Relaxed structures: CsKY2Cd2N4

Biaxial strain was applied to CsKY2Cd2N4 in the (001) plane. Positive strain is tensile. The atoms and the rest of the lattice relaxed, so that the only stress is the imposed one.

CsKY2Cd2N4 (I-42m), -1.6% biaxial strain in the (001) plane, relaxed in PBEsol (VASP):
{"group": "I-42m", "cell": {"a": 5.803, "c": 13.344}, "sites": [["Cd", "4e", 0, 0, 0.2547], ["Cs", "2a", 0, 0, 0], ["K", "2b", 0, 0, 0.5], ["N", "8i", 0.2478, 0.2478, 0.3269], ["Y", "4d", 0, 0.5, 0.25]]}

CsKY2Cd2N4 (I-42m), -0.8% biaxial strain in the (001) plane, relaxed in PBEsol (VASP):
{"group": "I-42m", "cell": {"a": 5.85, "c": 13.302}, "sites": [["Cd", "4e", 0, 0, 0.2552], ["Cs", "2a", 0, 0, 0], ["K", "2b", 0, 0, 0.5], ["N", "8i", 0.2476, 0.2476, 0.3258], ["Y", "4d", 0, 0.5, 0.25]]}

CsKY2Cd2N4 (I-42m), +0.8% biaxial strain in the (001) plane, relaxed in PBEsol (VASP):
{"group": "I-42m", "cell": {"a": 5.945, "c": 13.221}, "sites": [["Cd", "4e", 0, 0, 0.256], ["Cs", "2a", 0, 0, 0], ["K", "2b", 0, 0, 0.5], ["N", "8i", 0.2472, 0.2472, 0.3235], ["Y", "4d", 0, 0.5, 0.25]]}

CsKY2Cd2N4 (I-42m), +1.6% biaxial strain in the (001) plane, relaxed in PBEsol (VASP):
{"group": "I-42m", "cell": {"a": 5.992, "c": 13.183}, "sites": [["Cd", "4e", 0, 0, 0.2565], ["Cs", "2a", 0, 0, 0], ["K", "2b", 0, 0, 0.5], ["N", "8i", 0.2469, 0.2469, 0.3222], ["Y", "4d", 0, 0.5, 0.25]]}

CsKY2Cd2N4 (I-42m), +1.6% biaxial strain in the (001) plane, other dimensions held, relaxed in PBEsol (VASP):
{"group": "I-42m", "cell": {"a": 5.992, "c": 13.261}, "sites": [["Cd", "4e", 0, 0, 0.2564], ["Cs", "2a", 0, 0, 0], ["K", "2b", 0, 0, 0.5], ["N", "8i", 0.247, 0.247, 0.3219], ["Y", "4d", 0, 0.5, 0.25]]}
